Relaxed surfaces of AlBiSnO6 (P42nm)

Miller indices refer to the conventional cell with roughly a = 4.7 Å, c = 9.4 Å. A slab's termination, or an adsorbate's site, needn't be the most stable one. Unless it was free, the lattice is the bulk crystal's, which may come from another functional.

A (110) slab (8 Al, 8 Bi, 48 O and 8 Sn atoms), relaxed in r2SCAN+rVV10:
72
Lattice="6.613 0 0 0 9.3725 0 0 0 27.1311" pbc="T T F"
O 0 0.015 7.131
O 0 3.228 7.328
O 0 6.143 7.25
Sn 0 1.581 8.387
Al 0 4.685 8.378
O 1.996 4.755 8.386
O 4.617 4.755 8.386
Bi 0 7.805 8.396
O 2.089 1.407 8.509
O 4.524 1.407 8.509
O 2.129 7.932 8.521
O 4.484 7.932 8.521
Bi 3.306 3.108 8.681
Sn 3.306 6.3 8.744
Al 3.306 9.359 8.853
O 0 3.212 9.762
O 0 6.137 9.78
O 0 0.032 9.88
O 3.306 0.024 10.645
O 3.306 3.211 10.719
O 3.306 6.153 10.726
Al 0 0.011 11.777
Bi 0 3.133 11.82
Sn 0 6.246 11.797
O 1.269 1.452 11.891
O 5.344 1.452 11.891
O 1.392 4.724 11.898
O 5.221 4.724 11.898
O 1.229 7.898 11.882
O 5.384 7.898 11.882
Sn 3.306 1.575 12.016
Al 3.306 4.692 11.99
Bi 3.306 7.812 12.054
O 3.306 3.225 13.192
O 3.306 6.13 13.252
O 3.306 0.037 13.374
O 0 0.037 13.757
O 0 3.225 13.939
O 0 6.13 13.879
Sn 0 1.575 15.115
Al 0 4.692 15.141
Bi 0 7.812 15.078
O 2.037 1.452 15.24
O 4.576 1.452 15.24
O 1.914 4.724 15.233
O 4.699 4.724 15.233
O 2.078 7.898 15.249
O 4.535 7.898 15.249
Bi 3.306 3.133 15.311
Sn 3.306 6.246 15.334
Al 3.306 0.011 15.354
O 0 3.211 16.412
O 0 6.153 16.405
O 0 0.024 16.486
O 3.306 0.032 17.251
O 3.306 3.212 17.37
O 3.306 6.137 17.351
Al 0 9.359 18.278
Bi 0 3.108 18.45
Sn 0 6.3 18.387
O 1.217 1.407 18.623
O 5.396 1.407 18.623
O 1.178 7.932 18.61
O 5.435 7.932 18.61
Sn 3.306 1.581 18.744
O 1.31 4.755 18.745
O 5.303 4.755 18.745
Bi 3.306 7.805 18.735
Al 3.306 4.685 18.753
O 3.306 3.228 19.804
O 3.306 6.143 19.881
O 3.306 0.015 20.001

A (100) slab (6 Al, 6 Bi, 36 O and 6 Sn atoms), relaxed in r2SCAN+rVV10:
54
Lattice="4.6761 0 0 0 9.3725 0 0 0 28.0959" pbc="T T F"
O 0.695 4.72 7.039
O 0.761 1.438 7.224
O 0.704 7.956 7.271
Bi 0.07 3.098 8.152
Sn 0.109 6.309 8.157
Al 0.171 -0.001 8.258
O 3.696 1.434 9.006
O 3.608 4.731 9.005
O 3.725 7.903 9.008
O 1.347 0.041 9.647
O 1.456 3.22 9.679
O 1.429 6.128 9.678
Sn 2.374 1.576 10.544
Al 2.357 4.688 10.509
Bi 2.384 7.809 10.56
O 3.265 3.23 11.35
O 3.281 6.109 11.401
O 3.36 0.045 11.515
O 1.023 4.708 11.925
O 0.939 1.469 12.009
O 0.904 7.892 12.022
Al 0.029 0.007 12.876
Bi 0.027 3.132 12.879
Sn 0.028 6.245 12.876
O 3.83 7.896 13.721
O 3.808 1.461 13.761
O 3.721 4.712 13.846
O 1.383 0.026 14.25
O 1.469 6.148 14.335
O 1.491 3.21 14.375
Sn 2.366 1.558 15.22
Al 2.367 4.693 15.22
Bi 2.365 7.818 15.217
O 3.242 3.206 16.074
O 3.277 6.155 16.087
O 3.361 0.022 16.171
O 1.022 4.732 16.581
O 0.943 1.423 16.694
O 0.927 7.916 16.745
Bi 0.046 3.122 17.536
Al 0.019 0.001 17.587
Sn 0.036 6.263 17.552
O 3.767 1.442 18.418
O 3.685 4.727 18.449
O 3.794 7.906 18.417
O 1.27 0.045 19.091
O 1.387 3.216 19.088
O 1.358 6.12 19.09
Al 2.509 4.686 19.837
Sn 2.448 1.622 19.939
Bi 2.408 7.784 19.944
O 3.042 3.27 20.825
O 3.099 6.125 20.872
O 3.033 0.033 21.057

A (110) slab (12 Al, 12 Bi, 72 O and 12 Sn atoms), relaxed in r2SCAN+rVV10 with the first 36 atoms held:
108
Lattice="6.613 0 0 0 9.3725 0 0 0 33.7441" pbc="T T F"
O 0 0.031 13.843
O 0 3.216 13.999
O 0 6.145 13.962
Al 3.306 0.006 15.219
O 2.049 1.458 15.219
O 4.564 1.458 15.219
Sn 0 1.567 15.219
Bi 3.306 3.131 15.219
Al 0 4.692 15.219
O 1.931 4.718 15.219
O 4.682 4.718 15.219
Sn 3.306 6.253 15.219
Bi 0 7.818 15.219
O 2.087 7.902 15.219
O 4.526 7.902 15.219
O 0 3.216 16.439
O 0 6.145 16.476
O 0 0.031 16.595
O 3.306 0.031 17.149
O 3.306 3.216 17.305
O 3.306 6.145 17.268
Al 0 0.006 18.525
O 1.257 1.458 18.525
O 5.356 1.458 18.525
Sn 3.306 1.567 18.525
Bi 0 3.131 18.525
O 1.376 4.718 18.525
Al 3.306 4.692 18.525
O 5.237 4.718 18.525
Sn 0 6.253 18.525
Bi 3.306 7.818 18.525
O 1.22 7.902 18.525
O 5.393 7.902 18.525
O 3.306 3.216 19.745
O 3.306 6.145 19.783
O 3.306 0.031 19.901
O 0 0.012 7.177
O 0 6.144 7.297
O 0 3.227 7.371
Sn 0 1.581 8.433
Al 0 4.685 8.423
O 1.993 4.759 8.372
O 4.62 4.759 8.372
Bi 0 7.806 8.45
O 2.09 1.406 8.493
O 4.523 1.406 8.493
O 2.13 7.934 8.504
O 4.483 7.934 8.504
Bi 3.306 3.109 8.644
Sn 3.306 6.302 8.705
Al 3.306 9.361 8.815
O 0 3.211 9.81
O 0 6.142 9.834
O 0 0.035 9.924
O 3.306 0.027 10.607
O 3.306 3.217 10.682
O 3.306 6.152 10.687
Al 0 0.014 11.845
O 1.271 1.449 11.915
O 5.342 1.449 11.915
Bi 0 3.134 11.88
O 1.394 4.727 11.918
Al 3.306 4.693 11.939
O 5.219 4.727 11.918
Sn 0 6.248 11.872
O 1.231 7.903 11.907
O 5.382 7.903 11.907
Sn 3.306 1.578 11.964
Bi 3.306 7.816 11.998
O 3.306 3.228 13.135
O 3.306 6.131 13.188
O 3.306 0.04 13.321
O 0 0.04 20.423
O 0 3.228 20.609
O 0 6.131 20.556
Bi 0 7.816 21.747
O 2.035 1.449 21.829
O 4.578 1.449 21.829
Sn 0 1.578 21.78
Al 0 4.693 21.805
O 1.912 4.727 21.826
O 4.701 4.727 21.826
O 2.076 7.903 21.837
O 4.537 7.903 21.837
Al 3.306 0.014 21.9
Bi 3.306 3.134 21.864
Sn 3.306 6.248 21.872
O 0 0.027 23.137
O 0 3.217 23.062
O 0 6.152 23.058
O 3.306 0.035 23.82
O 3.306 3.211 23.934
O 3.306 6.142 23.91
Al 0 9.361 24.929
Sn 0 6.302 25.039
Bi 0 3.109 25.1
O 1.177 7.934 25.24
O 5.436 7.934 25.24
O 1.216 1.406 25.251
O 5.397 1.406 25.251
Sn 3.306 1.581 25.311
Al 3.306 4.685 25.321
Bi 3.306 7.806 25.295
O 1.313 4.759 25.372
O 5.3 4.759 25.372
O 3.306 3.227 26.374
O 3.306 6.144 26.447
O 3.306 0.012 26.568
